Relaxed structures: P63/m Ti3Se4(10-10) on Fm-3m Al(111)

4 cells of Ti3Se4(10-10) on 20 of Al(111), with [1-210] along [2-1-1]; the film is strained by −1.1% and −1.5% in the plane and +0.9% along its normal. The learned potential PET-MAD placed the film on the substrate, for up to three pairs of terminations. DFT then relaxed up to 6 Å on each side of the interface, with the rest of the substrate held and the rest of the film rigid, and the same atoms of each slab alone.

The interface (120 Al, 64 Se and 48 Ti atoms), relaxed in r2SCAN+rVV10:
232
Lattice="-8.4381 4.8717 0 -7.0317 -12.1793 0 0 0 46.08" pbc="T T F"
Al -9.846 -8.941 7.116
Al -7.034 -8.941 7.116
Al -14.065 -6.505 7.116
Al -11.253 -6.505 7.116
Al -8.44 -6.505 7.116
Al -5.627 -6.505 7.116
Al -12.659 -4.069 7.116
Al -9.846 -4.069 7.116
Al -7.034 -4.069 7.116
Al -4.221 -4.069 7.116
Al -11.252 -1.633 7.116
Al -8.44 -1.633 7.116
Al -5.627 -1.633 7.116
Al -2.814 -1.633 7.116
Al -9.846 0.803 7.116
Al -7.034 0.803 7.116
Al -4.221 0.803 7.116
Al -1.408 0.803 7.116
Al -8.44 3.239 7.116
Al -5.627 3.239 7.116
Al -7.03 -10.56 9.435
Al -11.249 -8.124 9.435
Al -8.437 -8.124 9.435
Al -5.624 -8.124 9.435
Al -12.655 -5.688 9.435
Al -9.843 -5.688 9.435
Al -7.03 -5.688 9.435
Al -4.217 -5.688 9.435
Al -11.249 -3.252 9.435
Al -8.437 -3.252 9.435
Al -5.624 -3.252 9.435
Al -2.811 -3.252 9.435
Al -9.843 -0.816 9.435
Al -7.03 -0.816 9.435
Al -4.217 -0.816 9.435
Al -1.405 -0.816 9.435
Al -8.437 1.62 9.435
Al -5.624 1.62 9.435
Al -2.811 1.62 9.435
Al -7.03 4.056 9.435
Al -8.438 -9.744 11.731
Al -5.625 -9.743 11.731
Al -12.657 -7.308 11.731
Al -9.844 -7.308 11.731
Al -7.032 -7.308 11.731
Al -4.219 -7.308 11.731
Al -11.251 -4.872 11.731
Al -8.438 -4.872 11.731
Al -5.625 -4.872 11.731
Al -2.813 -4.872 11.731
Al -9.844 -2.436 11.731
Al -7.032 -2.436 11.731
Al -4.219 -2.436 11.731
Al -1.406 -2.436 11.731
Al -8.438 0 11.731
Al -5.625 0 11.731
Al -2.813 0 11.731
Al 0 0 11.731
Al -7.032 2.436 11.731
Al -4.219 2.436 11.731
Al -9.844 -8.931 14.027
Al -7.032 -8.932 14.027
Al -14.063 -6.496 14.027
Al -11.251 -6.496 14.027
Al -8.438 -6.496 14.027
Al -5.625 -6.496 14.027
Al -12.657 -4.06 14.027
Al -9.844 -4.06 14.027
Al -7.032 -4.06 14.027
Al -4.219 -4.06 14.027
Al -11.251 -1.624 14.027
Al -8.438 -1.624 14.027
Al -5.625 -1.624 14.027
Al -2.813 -1.624 14.027
Al -9.844 0.812 14.027
Al -7.032 0.812 14.027
Al -4.219 0.812 14.027
Al -1.406 0.812 14.027
Al -8.438 3.248 14.027
Al -5.625 3.248 14.027
Al -9.849 -10.551 16.328
Al -7.027 -10.547 16.338
Al -11.261 -8.116 16.313
Al -8.448 -8.113 16.313
Al -5.63 -8.127 16.339
Al -12.672 -5.674 16.311
Al -9.852 -5.675 16.314
Al -7.038 -5.681 16.328
Al -4.236 -5.689 16.308
Al -11.258 -3.224 16.348
Al -8.445 -3.237 16.329
Al -5.633 -3.244 16.334
Al -2.825 -3.239 16.286
Al -9.839 -0.802 16.33
Al -7.045 -0.804 16.342
Al -4.225 -0.806 16.334
Al -1.409 -0.794 16.31
Al -8.445 1.615 16.331
Al -5.637 1.626 16.328
Al -7.055 4.057 16.348
Al -8.465 -9.736 18.632
Al -12.642 -7.299 18.606
Al -7.051 -7.284 18.633
Al -11.249 -4.885 18.606
Al -2.869 -4.831 18.577
Al -1.467 -2.406 18.585
Al -11.262 -9.731 18.666
Al -9.843 -7.308 18.666
Al -4.249 -7.285 18.718
Al -8.455 -4.866 18.666
Al -5.647 -4.846 18.672
Al -9.846 -2.432 18.698
Al -7.059 -2.421 18.68
Al -4.256 -2.413 18.661
Al -5.651 0.018 18.68
Al -2.843 0.007 18.673
Al -0.032 0.018 18.723
Al -7.032 2.437 18.687
Al -14.053 -4.874 18.795
Al -8.458 0.013 18.788
Se -11.405 -2.411 21.092
Se -9.555 0.68 21.11
Se -7.815 3.832 21.093
Se -6.033 -9.477 21.26
Ti -14.554 -6.582 22.828
Ti -12.797 -3.541 22.825
Ti -10.947 -0.586 22.761
Ti -9.156 2.518 22.763
Se -12.667 -7.632 24.117
Se -10.943 -4.647 24.116
Se -9.141 -1.599 24.125
Se -7.374 1.463 24.126
Se -2.44 -3.429 24.321
Se -4.196 -6.464 24.377
Se -0.689 -0.39 24.381
Se -5.923 -9.536 24.481
Se -9.058 -7.725 24.526
Se -7.311 -4.686 24.518
Se -5.556 -1.628 24.511
Se -3.785 1.421 24.518
Ti -4.888 -4.044 24.728
Ti -3.13 -1 24.729
Ti -8.384 -10.134 24.751
Ti -6.636 -7.106 24.751
Ti -11.068 -6.565 25.771
Ti -9.327 -3.537 25.755
Ti -7.554 -0.473 25.764
Ti -5.787 2.593 25.756
Ti -10.737 -0.661 25.913
Ti -8.986 2.372 25.914
Ti -14.26 -6.777 25.951
Ti -12.482 -3.697 25.951
Ti -6.761 -4.985 27.043
Ti -5.008 -1.943 27.033
Ti -3.249 1.097 27.043
Ti -8.516 -8.037 27.052
Se -4.297 -4.377 27.149
Se -2.545 -1.343 27.15
Se -7.821 -10.48 27.18
Se -6.053 -7.418 27.179
Se -10.998 -8.633 27.282
Se -9.241 -5.588 27.282
Se -7.493 -2.542 27.274
Se -5.731 0.51 27.274
Se -12.659 -5.651 27.553
Se -10.901 -2.606 27.553
Se -9.143 0.439 27.553
Se -7.385 3.483 27.553
Ti -10.763 -6.736 29.025
Ti -9.005 -3.691 29.025
Ti -7.247 -0.646 29.025
Ti -5.489 2.399 29.025
Se -8.621 -7.975 29.697
Se -6.863 -4.93 29.697
Se -5.105 -1.886 29.697
Se -3.347 1.159 29.697
Se -12.479 -7.774 30.573
Se -10.721 -4.729 30.573
Se -8.963 -1.684 30.573
Se -7.205 1.361 30.573
Ti -10.332 -9.009 31.247
Ti -8.575 -5.964 31.247
Ti -6.817 -2.92 31.247
Ti -5.059 0.125 31.247
Se -8.442 -10.095 32.72
Se -6.684 -7.05 32.72
Se -4.926 -4.005 32.72
Se -3.168 -0.96 32.72
Se -10.1 -7.113 32.992
Se -8.342 -4.069 32.992
Se -6.584 -1.024 32.992
Se -4.826 2.021 32.992
Se -13.281 -5.268 33.175
Se -11.523 -2.223 33.175
Se -9.765 0.822 33.175
Se -8.007 3.867 33.175
Ti -12.592 -7.699 33.254
Ti -10.834 -4.654 33.254
Ti -9.076 -1.61 33.254
Ti -7.318 1.435 33.254
Ti -6.879 -8.967 34.388
Ti -5.121 -5.923 34.388
Ti -3.363 -2.878 34.388
Ti -1.605 0.167 34.388
Ti -9.996 -9.2 34.524
Ti -8.238 -6.155 34.524
Ti -6.48 -3.111 34.524
Ti -4.722 -0.066 34.524
Ti -12.662 -5.625 35.496
Ti -10.904 -2.58 35.496
Ti -9.146 0.465 35.496
Ti -7.388 3.51 35.496
Se -12.016 -8.031 35.776
Se -10.258 -4.986 35.776
Se -8.5 -1.941 35.776
Se -6.742 1.104 35.776
Se -6.679 -11.113 36.016
Se -4.921 -8.068 36.016
Se -3.163 -5.023 36.016
Se -1.405 -1.978 36.016
Se -8.487 -8.043 36.183
Se -6.729 -4.998 36.183
Se -4.971 -1.953 36.183
Se -3.213 1.092 36.183
Ti -6.753 -9.039 37.627
Ti -4.995 -5.994 37.627
Ti -3.237 -2.949 37.627
Ti -1.479 0.095 37.627
Se -7.85 -10.434 39.268
Se -6.092 -7.39 39.268
Se -4.334 -4.345 39.268
Se -2.576 -1.3 39.268

The strained slab of P63/m Ti3Se4(10-10) alone (64 Se and 48 Ti atoms), relaxed in r2SCAN+rVV10:
112
Lattice="-8.4381 4.8717 0 -7.0317 -12.1793 0 0 0 32" pbc="T T F"
Se -13.475 -5.177 6.894
Se -11.627 -2.183 6.907
Se -9.947 0.907 6.895
Se -8.098 3.899 6.909
Ti -14.529 -6.602 8.531
Ti -12.769 -3.551 8.531
Ti -11.012 -0.511 8.531
Ti -9.251 2.538 8.531
Se -12.768 -7.61 9.949
Se -11.013 -4.57 9.948
Se -9.253 -1.521 9.949
Se -7.497 1.52 9.949
Se -6.09 -9.44 10.192
Se -4.335 -6.393 10.184
Se -2.574 -3.35 10.191
Se -0.82 -0.303 10.184
Se -9.198 -7.644 10.384
Se -7.439 -4.601 10.384
Se -5.682 -1.555 10.384
Se -3.923 1.489 10.384
Ti -8.54 -10.052 10.633
Ti -6.784 -7.011 10.633
Ti -5.025 -3.963 10.633
Ti -3.269 -0.921 10.633
Ti -11.21 -6.482 11.604
Ti -9.453 -3.438 11.601
Ti -7.695 -0.393 11.604
Ti -5.936 2.652 11.602
Ti -14.366 -6.694 11.743
Ti -12.608 -3.648 11.743
Ti -10.85 -0.604 11.743
Ti -9.092 2.442 11.743
Ti -8.635 -7.969 12.887
Ti -6.877 -4.923 12.887
Ti -5.119 -1.878 12.886
Ti -3.362 1.167 12.887
Se -7.928 -10.408 13.029
Se -6.17 -7.362 13.029
Se -4.412 -4.318 13.029
Se -2.654 -1.272 13.029
Se -11.135 -8.554 13.12
Se -9.377 -5.509 13.12
Se -7.619 -2.465 13.12
Se -5.861 0.581 13.12
Se -12.81 -5.564 13.385
Se -11.052 -2.519 13.385
Se -9.294 0.526 13.385
Se -7.536 3.571 13.385
Ti -10.914 -6.648 14.858
Ti -9.156 -3.604 14.858
Ti -7.398 -0.559 14.858
Ti -5.64 2.486 14.858
Se -8.772 -7.888 15.53
Se -7.014 -4.843 15.53
Se -5.256 -1.799 15.53
Se -3.498 1.246 15.53
Se -12.63 -7.687 16.406
Se -10.872 -4.642 16.406
Se -9.114 -1.597 16.406
Se -7.356 1.448 16.406
Ti -10.483 -8.922 17.079
Ti -8.726 -5.877 17.079
Ti -6.968 -2.833 17.079
Ti -5.21 0.212 17.079
Se -8.593 -10.008 18.553
Se -6.835 -6.963 18.553
Se -5.077 -3.918 18.553
Se -3.319 -0.873 18.553
Se -10.251 -7.026 18.825
Se -8.493 -3.982 18.825
Se -6.735 -0.937 18.825
Se -4.978 2.108 18.825
Se -13.432 -5.18 19.007
Se -11.674 -2.136 19.007
Se -9.916 0.909 19.007
Se -8.158 3.954 19.007
Ti -12.743 -7.612 19.086
Ti -10.985 -4.567 19.086
Ti -9.227 -1.522 19.086
Ti -7.469 1.522 19.086
Ti -7.03 -8.88 20.22
Ti -5.272 -5.835 20.22
Ti -3.514 -2.791 20.22
Ti -1.756 0.254 20.22
Ti -10.147 -9.113 20.357
Ti -8.389 -6.068 20.357
Ti -6.631 -3.023 20.357
Ti -4.873 0.021 20.357
Ti -12.813 -5.538 21.328
Ti -11.055 -2.493 21.328
Ti -9.297 0.552 21.328
Ti -7.539 3.597 21.328
Se -12.167 -7.944 21.609
Se -10.409 -4.899 21.609
Se -8.651 -1.854 21.609
Se -6.893 1.191 21.609
Se -6.83 -11.026 21.849
Se -5.072 -7.981 21.849
Se -3.314 -4.936 21.849
Se -1.556 -1.891 21.849
Se -8.638 -7.956 22.015
Se -6.88 -4.911 22.015
Se -5.122 -1.866 22.015
Se -3.364 1.179 22.015
Ti -6.904 -8.952 23.459
Ti -5.146 -5.907 23.459
Ti -3.388 -2.862 23.459
Ti -1.63 0.183 23.459
Se -8.001 -10.347 25.101
Se -6.243 -7.303 25.101
Se -4.485 -4.258 25.101
Se -2.727 -1.213 25.101
